Relaxed surfaces of LaVO4 (Cmce)

Miller indices refer to the conventional cell with roughly a = 7.5 Å, b = 14.8 Å, c = 6.6 Å. A slab's termination, or an adsorbate's site, needn't be the most stable one. Unless it was free, the lattice is the bulk crystal's, which may come from another functional.

A (010) slab (8 La, 32 O and 8 V atoms), relaxed in r2SCAN:
48
Lattice="6.5514 0 0 0 7.4658 0 0 0 29.3992" pbc="T T F"
O 4.637 0 7.897
O 5.19 3.733 7.897
V 5.756 0 9.122
O 0.327 1.32 9.057
O 2.948 2.413 9.057
V 4.071 3.733 9.122
O 2.948 5.053 9.057
O 0.327 6.146 9.057
La 2.532 0 9.182
La 0.743 3.733 9.182
O 4.675 0 10.487
O 5.152 3.733 10.487
O 1.949 0 11.527
O 1.327 3.733 11.527
V 0.791 0 12.798
O 6.267 1.33 12.793
O 3.56 2.403 12.793
V 2.485 3.733 12.798
O 3.56 5.063 12.793
O 6.267 6.136 12.793
La 4.093 0 12.868
La 5.734 3.733 12.868
O 1.775 0 14.183
O 1.501 3.733 14.183
O 5.05 0 15.217
O 4.777 3.733 15.217
La 0.818 0 16.532
La 2.458 3.733 16.532
V 4.067 0 16.601
O 2.992 1.33 16.606
O 0.284 2.403 16.606
V 5.76 3.733 16.601
O 0.284 5.063 16.606
O 2.992 6.136 16.606
O 5.225 0 17.872
O 4.602 3.733 17.872
O 1.399 0 18.912
O 1.876 3.733 18.912
La 5.808 0 20.217
La 4.019 3.733 20.217
V 2.48 0 20.277
O 3.603 1.32 20.342
O 6.224 2.413 20.342
V 0.795 3.733 20.277
O 6.224 5.053 20.342
O 3.603 6.146 20.342
O 1.362 0 21.502
O 1.914 3.733 21.502

A (010) slab (8 La, 32 O and 8 V atoms), relaxed in r2SCAN:
48
Lattice="6.5514 0 0 0 7.4658 0 0 0 29.3957" pbc="T T F"
O 1.946 0 7.901
O 1.33 3.733 7.901
O 6.188 1.329 8.985
O 3.639 2.404 8.985
O 3.639 5.062 8.985
O 6.188 6.137 8.985
V 0.748 0 9.054
V 2.528 3.733 9.054
La 3.995 0 9.242
La 5.833 3.733 9.242
O 1.709 0 10.492
O 1.567 3.733 10.492
O 5.017 0 11.509
O 4.81 3.733 11.509
La 0.793 0 12.804
La 2.482 3.733 12.804
V 4.049 0 12.915
O 2.973 1.328 12.923
O 0.302 2.404 12.923
V 5.778 3.733 12.915
O 0.302 5.061 12.923
O 2.973 6.137 12.923
O 5.206 0 14.172
O 4.621 3.733 14.172
O 1.346 0 15.224
O 1.93 3.733 15.224
V 2.502 0 16.481
O 3.578 1.328 16.472
O 6.249 2.404 16.472
V 0.773 3.733 16.481
O 6.249 5.061 16.472
O 3.578 6.137 16.472
La 5.758 0 16.592
La 4.069 3.733 16.592
O 1.534 0 17.887
O 1.742 3.733 17.887
O 4.842 0 18.904
O 4.985 3.733 18.904
La 2.557 0 20.153
La 0.719 3.733 20.153
V 5.804 0 20.342
V 4.023 3.733 20.342
O 0.363 1.329 20.411
O 2.913 2.404 20.411
O 2.913 5.062 20.411
O 0.363 6.137 20.411
O 4.605 0 21.495
O 5.222 3.733 21.495

A (100) slab (12 La, 48 O and 12 V atoms), relaxed in r2SCAN:
72
Lattice="6.5514 0 0 0 14.8023 0 0 0 25.7625" pbc="T T F"
O 0.332 1.771 7.9
O 3.607 5.63 7.9
O 2.944 9.172 7.9
O 6.22 13.031 7.9
O 4.555 0.535 9.044
O 1.279 6.867 9.044
O 5.273 7.936 9.044
O 1.997 14.268 9.044
V 5.759 1.785 9.127
O 4.775 3.194 9.109
O 1.499 4.207 9.109
V 2.483 5.616 9.127
V 4.068 9.186 9.127
O 5.052 10.595 9.109
O 1.776 11.608 9.109
V 0.793 13.018 9.127
La 2.408 1.875 9.202
La 5.684 5.526 9.202
La 0.868 9.276 9.202
La 4.143 12.928 9.202
O 0.271 1.754 10.5
O 3.547 5.647 10.5
O 3.005 9.155 10.5
O 6.28 13.048 10.5
O 2.947 1.785 11.548
O 6.222 5.616 11.548
O 0.329 9.186 11.548
O 3.605 13.017 11.548
O 5.173 0.522 12.881
V 4.027 1.788 12.881
La 0.756 1.885 12.881
O 5.007 3.175 12.881
O 1.732 4.226 12.881
La 4.032 5.516 12.881
V 0.751 5.614 12.881
O 1.897 6.879 12.881
O 4.654 7.923 12.881
V 5.8 9.189 12.881
La 2.519 9.286 12.881
O 4.82 10.577 12.881
O 1.544 11.627 12.881
La 5.795 12.918 12.881
V 2.524 13.015 12.881
O 1.379 14.28 12.881
O 2.947 1.785 14.214
O 6.222 5.616 14.214
O 0.329 9.186 14.214
O 3.605 13.017 14.214
O 0.271 1.754 15.262
O 3.547 5.647 15.262
O 3.005 9.155 15.262
O 6.28 13.048 15.262
V 5.759 1.785 16.635
La 2.408 1.875 16.561
La 5.684 5.526 16.561
V 2.483 5.616 16.635
V 4.068 9.186 16.635
La 0.868 9.276 16.561
La 4.143 12.928 16.561
V 0.793 13.018 16.635
O 4.555 0.535 16.719
O 4.775 3.194 16.653
O 1.499 4.207 16.653
O 1.279 6.867 16.719
O 5.273 7.936 16.719
O 5.052 10.595 16.653
O 1.776 11.608 16.653
O 1.997 14.268 16.719
O 0.332 1.771 17.862
O 3.607 5.63 17.862
O 2.944 9.172 17.862
O 6.22 13.031 17.862
